Relaxed structures: Fm-3m Pt(111) on I4/mmm Sr4As2O(001)

14 cells of Pt(111) on 4 of Sr4As2O(001), with [1-21] along [010]; the film is strained by +0.4% and −0.6% in the plane and +0.3% along its normal. The learned potential PET-MAD placed the film on the substrate, for up to three pairs of terminations. DFT then relaxed up to 6 Å on each side of the interface, with the rest of the substrate held and the rest of the film rigid, and the same atoms of each slab alone.

The interface (As24O12Pt84Sr48), relaxed in r2SCAN+rVV10:
168
Lattice="4.8388 0 0 0 19.3554 0 0 0 50.4" pbc="T T F"
Sr 0.001 0.007 7.446
Sr 0.001 4.846 7.446
Sr 0.001 9.684 7.446
Sr 0.001 14.523 7.446
As 2.416 2.415 7.979
As 2.416 7.254 7.979
As 2.416 12.093 7.979
As 2.416 16.931 7.979
O 0 -0.001 10.05
O 0 4.838 10.05
O 0 9.676 10.05
O 0 14.515 10.05
Sr 2.418 0 10.176
Sr 4.836 2.42 10.178
Sr 2.418 4.838 10.176
Sr 4.836 7.259 10.178
Sr 2.418 9.677 10.176
Sr 4.836 12.098 10.178
Sr 2.418 14.516 10.176
Sr 4.836 16.936 10.178
As 2.419 2.419 12.435
As 2.419 7.258 12.435
As 2.419 12.097 12.435
As 2.419 16.936 12.435
Sr 0 0 13.044
Sr 0 4.839 13.044
Sr 0 9.678 13.044
Sr 0 14.517 13.044
Sr 2.419 2.419 15.547
Sr 2.419 7.258 15.547
Sr 2.419 12.097 15.547
Sr 2.419 16.936 15.547
As 0 0 16.156
As 0 4.839 16.156
As 0 9.678 16.156
As 0 14.517 16.156
Sr 2.419 0 18.371
Sr 0 2.419 18.371
O 2.419 2.419 18.371
Sr 2.419 4.839 18.371
Sr 0 7.258 18.371
O 2.419 7.258 18.371
Sr 2.419 9.678 18.371
Sr 0 12.097 18.371
O 2.419 12.097 18.371
Sr 2.419 14.517 18.371
Sr 0 16.936 18.371
O 2.419 16.936 18.371
As 0 0 20.586
As 0 4.839 20.586
As 0 9.678 20.586
As 0 14.517 20.586
Sr 2.419 2.419 21.195
Sr 2.419 7.258 21.195
Sr 2.419 12.097 21.195
Sr 2.419 16.936 21.195
Sr 0 0 23.698
Sr 0 4.839 23.698
Sr 0 9.678 23.698
Sr 0 14.517 23.698
As 2.419 2.419 24.307
As 2.419 7.258 24.307
As 2.419 12.097 24.307
As 2.419 16.936 24.307
O 0.006 0.023 26.302
O 0.006 4.815 26.299
O 0.002 9.663 26.326
O 0.001 14.53 26.327
Sr 2.425 4.828 26.449
Sr 2.425 0.009 26.451
Sr 0.006 2.419 26.461
Sr 0.005 7.244 26.452
Sr 2.421 9.672 26.483
Sr 0.003 12.096 26.494
Sr 2.42 14.521 26.483
Sr 0.005 16.949 26.454
As 2.433 7.156 28.683
As 2.424 12.093 28.695
As 2.431 17.034 28.683
As 2.448 2.419 28.932
Sr 0.01 0.044 29.128
Sr 0.011 4.797 29.125
Sr 4.831 9.594 29.17
Sr 4.827 14.592 29.17
Pt 2.445 6.603 31.152
Pt 2.468 12.085 31.194
Pt 2.446 17.567 31.155
Pt 2.419 1.025 31.295
Pt 2.418 3.788 31.283
Pt 0.022 2.407 31.539
Pt 0.036 7.92 31.634
Pt 2.435 9.331 31.594
Pt 2.435 14.837 31.594
Pt 0.038 16.248 31.639
Pt 0.047 10.743 31.746
Pt 0.048 13.424 31.743
Pt 0.007 5.21 31.798
Pt 0.01 18.956 31.797
Pt 1.653 2.406 33.799
Pt 1.766 5.153 33.758
Pt 1.763 19.014 33.764
Pt 4.076 1.054 33.88
Pt 4.077 3.758 33.88
Pt 4.058 6.569 33.92
Pt 1.669 7.903 33.851
Pt 4.088 9.304 33.921
Pt 1.69 10.706 33.883
Pt 4.03 12.084 33.93
Pt 1.69 13.46 33.882
Pt 4.088 14.861 33.921
Pt 1.67 16.264 33.853
Pt 4.056 17.598 33.92
Pt 0.871 1.027 36.122
Pt 3.277 2.405 36.115
Pt 0.872 3.784 36.121
Pt 3.275 5.154 36.133
Pt 0.881 6.527 36.119
Pt 3.284 7.919 36.14
Pt 0.869 12.083 36.138
Pt 3.284 16.246 36.141
Pt 0.881 17.638 36.12
Pt 3.275 19.013 36.133
Pt 0.87 9.301 36.156
Pt 3.281 10.692 36.152
Pt 3.281 13.473 36.152
Pt 0.87 14.864 36.156
Pt 2.479 1.022 38.383
Pt 0.059 2.405 38.383
Pt 2.479 3.787 38.383
Pt 0.059 5.17 38.383
Pt 2.479 6.552 38.383
Pt 0.059 7.935 38.383
Pt 2.479 9.317 38.383
Pt 0.059 10.7 38.383
Pt 2.479 12.082 38.383
Pt 0.059 13.465 38.383
Pt 2.479 14.848 38.383
Pt 0.059 16.23 38.383
Pt 2.479 17.613 38.383
Pt 0.059 18.995 38.383
Pt 4.09 1.022 40.638
Pt 1.67 2.404 40.638
Pt 4.09 3.787 40.638
Pt 1.67 5.169 40.638
Pt 4.09 6.552 40.638
Pt 1.67 7.934 40.638
Pt 4.09 9.317 40.638
Pt 1.67 10.699 40.638
Pt 4.09 12.082 40.638
Pt 1.67 13.464 40.638
Pt 4.09 14.847 40.638
Pt 1.67 16.229 40.638
Pt 4.09 17.612 40.638
Pt 1.67 18.994 40.638
Pt 0.861 1.024 42.933
Pt 3.28 2.407 42.933
Pt 0.861 3.789 42.933
Pt 3.28 5.172 42.933
Pt 0.861 6.554 42.933
Pt 3.28 7.937 42.933
Pt 0.861 9.319 42.933
Pt 3.28 10.702 42.933
Pt 0.861 12.085 42.933
Pt 3.28 13.467 42.933
Pt 0.861 14.85 42.933
Pt 3.28 16.232 42.933
Pt 0.861 17.615 42.933
Pt 3.28 18.997 42.933

The strained slab of Fm-3m Pt(111) alone (Pt84), relaxed in r2SCAN+rVV10:
84
Lattice="4.8388 0 0 0 19.3554 0 0 0 25.6" pbc="T T F"
Pt 2.528 1.038 7.153
Pt 0.108 2.421 7.153
Pt 2.528 3.803 7.153
Pt 0.108 5.186 7.153
Pt 2.528 6.568 7.153
Pt 0.109 7.951 7.153
Pt 2.528 9.333 7.153
Pt 0.108 10.716 7.153
Pt 2.528 12.098 7.153
Pt 0.108 13.48 7.154
Pt 2.528 14.863 7.153
Pt 0.108 16.246 7.153
Pt 2.528 17.628 7.153
Pt 0.108 19.011 7.153
Pt 4.133 1.028 9.439
Pt 1.714 2.41 9.439
Pt 4.133 3.793 9.439
Pt 1.714 5.175 9.439
Pt 4.133 6.558 9.439
Pt 1.713 7.94 9.439
Pt 4.133 9.323 9.438
Pt 1.713 10.705 9.439
Pt 4.133 12.088 9.439
Pt 1.714 13.47 9.439
Pt 4.133 14.853 9.439
Pt 1.714 16.235 9.439
Pt 4.133 17.618 9.439
Pt 1.714 19.001 9.439
Pt 0.916 1.02 11.686
Pt 3.335 2.402 11.686
Pt 0.916 3.785 11.686
Pt 3.335 5.168 11.687
Pt 0.915 6.55 11.687
Pt 3.335 7.933 11.686
Pt 0.915 9.315 11.686
Pt 3.335 10.698 11.686
Pt 0.916 12.08 11.687
Pt 3.335 13.463 11.687
Pt 0.916 14.845 11.686
Pt 3.335 16.228 11.686
Pt 0.915 17.61 11.686
Pt 3.335 18.993 11.687
Pt 2.53 1.016 13.927
Pt 0.11 2.398 13.927
Pt 2.53 3.781 13.927
Pt 0.11 5.163 13.927
Pt 2.53 6.546 13.927
Pt 0.11 7.929 13.927
Pt 2.53 9.311 13.927
Pt 0.11 10.694 13.927
Pt 2.53 12.076 13.927
Pt 0.11 13.459 13.927
Pt 2.53 14.841 13.927
Pt 0.11 16.224 13.927
Pt 2.53 17.606 13.927
Pt 0.11 18.989 13.927
Pt 4.141 1.015 16.182
Pt 1.721 2.398 16.182
Pt 4.141 3.78 16.182
Pt 1.721 5.163 16.182
Pt 4.141 6.545 16.182
Pt 1.721 7.928 16.182
Pt 4.141 9.31 16.182
Pt 1.721 10.693 16.182
Pt 4.141 12.075 16.182
Pt 1.721 13.458 16.182
Pt 4.141 14.841 16.182
Pt 1.721 16.223 16.182
Pt 4.141 17.606 16.182
Pt 1.721 18.988 16.182
Pt 0.911 1.018 18.477
Pt 3.331 2.401 18.477
Pt 0.911 3.783 18.477
Pt 3.331 5.165 18.477
Pt 0.911 6.548 18.477
Pt 3.331 7.931 18.477
Pt 0.911 9.313 18.477
Pt 3.331 10.696 18.477
Pt 0.911 12.078 18.477
Pt 3.331 13.461 18.477
Pt 0.911 14.843 18.477
Pt 3.331 16.226 18.477
Pt 0.911 17.608 18.477
Pt 3.331 18.991 18.477
